Relaxed structures: Pnma Ni2Ge(001) on P63mc AlN(10-10)

4 cells of Ni2Ge(001) on 5 of AlN(10-10), with [100] along [0001]; the film is strained by +2.4% and −1.7% in the plane and −0.4% along its normal. The learned potential PET-MAD placed the film on the substrate, for up to three pairs of terminations. DFT then relaxed up to 6 Å on each side of the interface, with the rest of the substrate held and the rest of the film rigid, and the same atoms of each slab alone.

The strained slab of Pnma Ni2Ge(001) alone (32 Ge and 64 Ni atoms), relaxed in r2SCAN+rVV10:
96
Lattice="0 4.9718 0 -15.5079 0 0 0 0 26.88" pbc="T T F"
Ge -13.573 0.263 6.828
Ge -9.696 0.263 6.828
Ge -5.819 0.263 6.828
Ge -1.942 0.263 6.828
Ni -13.573 2.858 7.304
Ni -9.696 2.858 7.304
Ni -5.819 2.858 7.304
Ni -1.942 2.858 7.304
Ni -11.634 4.476 8.027
Ni -7.757 4.477 8.027
Ni -3.88 4.477 8.027
Ni -0.003 4.476 8.027
Ge -11.634 2.11 8.307
Ge -7.757 2.111 8.307
Ge -3.881 2.111 8.307
Ge -0.004 2.11 8.307
Ni -13.573 0.965 9.144
Ni -9.696 0.965 9.143
Ni -5.819 0.966 9.144
Ni -1.942 0.966 9.144
Ni -13.574 3.469 9.703
Ni -9.697 3.469 9.703
Ni -5.82 3.469 9.703
Ni -1.943 3.469 9.703
Ge -11.636 4.718 10.374
Ge -7.759 4.718 10.374
Ge -3.882 4.718 10.374
Ge -0.005 4.718 10.374
Ni -11.636 2.091 10.715
Ni -7.759 2.091 10.715
Ni -3.882 2.091 10.715
Ni -0.005 2.091 10.715
Ni -13.574 0.319 11.615
Ni -9.697 0.319 11.615
Ni -5.821 0.319 11.615
Ni -1.944 0.319 11.615
Ge -13.575 2.639 11.977
Ge -9.698 2.639 11.977
Ge -5.821 2.639 11.977
Ge -1.944 2.639 11.977
Ni -11.636 3.898 12.675
Ni -7.76 3.898 12.675
Ni -3.883 3.898 12.675
Ni -0.005 3.898 12.675
Ni -11.637 1.412 13.255
Ni -7.76 1.412 13.255
Ni -3.883 1.412 13.255
Ni -0.006 1.412 13.255
Ge -13.575 0.166 13.947
Ge -9.698 0.166 13.947
Ge -5.821 0.166 13.947
Ge -1.944 0.166 13.947
Ni -13.575 2.808 14.334
Ni -9.698 2.808 14.334
Ni -5.821 2.808 14.334
Ni -1.944 2.808 14.334
Ni -11.636 4.561 15.166
Ni -7.76 4.561 15.166
Ni -3.883 4.561 15.166
Ni -0.006 4.561 15.166
Ge -11.636 2.225 15.533
Ge -7.759 2.225 15.533
Ge -3.882 2.225 15.533
Ge -0.005 2.225 15.533
Ni -13.574 0.953 16.279
Ni -9.697 0.953 16.279
Ni -5.821 0.953 16.279
Ni -1.944 0.953 16.279
Ni -13.572 3.432 16.82
Ni -9.695 3.432 16.82
Ni -5.819 3.432 16.82
Ni -1.942 3.432 16.82
Ge -11.637 4.699 17.513
Ge -7.76 4.699 17.513
Ge -3.883 4.699 17.513
Ge -0.006 4.699 17.513
Ni -11.63 2.049 17.822
Ni -7.753 2.049 17.822
Ni -3.876 2.049 17.822
Ni 0.001 2.049 17.822
Ni -13.578 0.275 18.798
Ni -9.701 0.275 18.798
Ni -5.824 0.275 18.798
Ni -1.947 0.275 18.798
Ge -13.579 2.576 19.468
Ge -9.702 2.576 19.468
Ge -5.825 2.576 19.468
Ge -1.948 2.576 19.468
Ni -11.641 3.841 19.643
Ni -7.764 3.841 19.643
Ni -3.887 3.841 19.643
Ni -0.01 3.841 19.643
Ni -11.641 1.256 20.026
Ni -7.764 1.256 20.026
Ni -3.887 1.256 20.026
Ni -0.01 1.256 20.026
